Relaxed crystal structures

MgSiN2 (I-42d), relaxed in r2SCAN+rVV10:
{"group": "I-42d", "cell": {"a": 4.59, "c": 7.988}, "sites": [["Mg", "4a", 0, 0, 0], ["Si", "4b", 0, 0, 0.5], ["N", "8d", 0.3122, 0.25, 0.125]]}

Mg2Al2C2S (R-3m), relaxed in r2SCAN+rVV10:
{"group": "R-3m", "cell": {"a": 3.436, "c": 26.508}, "sites": [["S", "3a", 0, 0, 0], ["Mg", "6c", 0, 0, 0.3917], ["Al", "6c", 0, 0, 0.1346], ["C", "6c", 0, 0, 0.2161]]}

Mg2BeB2C3 (Amm2), relaxed in r2SCAN+rVV10:
{"group": "Amm2", "cell": {"a": 3.526, "b": 8.716, "c": 4.914}, "sites": [["Be", "2a", 0, 0, 0], ["B", "4d", 0, 0.3388, 0.0267], ["C", "2a", 0, 0, 0.3691], ["C", "4d", 0, 0.1816, 0.8526], ["Mg", "4e", 0.5, 0.3347, 0.6895]]}

MgBeC (P63/mmc), relaxed in r2SCAN+rVV10:
{"group": "P6_3/mmc", "cell": {"a": 3.158, "c": 6.577}, "sites": [["Mg", "2a", 0, 0, 0], ["Be", "2c", "1/3", "2/3", 0.25], ["C", "2d", "1/3", "2/3", 0.75]]}

CaMgTe2 (R-3m), relaxed in r2SCAN+rVV10:
{"group": "R-3m", "cell": {"a": 4.336, "c": 21.325}, "sites": [["Ca", "3a", 0, 0, 0], ["Mg", "3b", 0, 0, 0.5], ["Te", "6c", 0, 0, 0.2436]]}

MgC2 (P42/mnm), relaxed in r2SCAN+rVV10:
{"group": "P4_2/mnm", "cell": {"a": 3.93, "c": 4.911}, "sites": [["Mg", "2a", 0, 0, 0], ["C", "4f", 0.3879, 0.3879, 0]]}

MgIBr (P3m1), relaxed in r2SCAN+rVV10:
{"group": "P3m1", "cell": {"a": 4.007, "c": 6.557}, "sites": [["Mg", "1a", 0, 0, 0], ["Br", "1b", "1/3", "2/3", 0.2186], ["I", "1c", "2/3", "1/3", 0.7371]]}

CaMgC (Pnma), relaxed in r2SCAN+rVV10:
{"group": "Pnma", "cell": {"a": 6.609, "b": 3.876, "c": 7.141}, "sites": [["Ca", "4c", 0.0283, 0.25, 0.6752], ["Mg", "4c", 0.1408, 0.25, 0.0689], ["C", "4c", 0.281, 0.25, 0.396]]}

CaMgTe2 (R-3m), relaxed in r2SCANh:
{"group": "R-3m", "cell": {"a": 4.352, "c": 21.402}, "sites": [["Ca", "3a", 0, 0, 0], ["Mg", "3b", 0, 0, 0.5], ["Te", "6c", 0, 0, 0.2434]]}
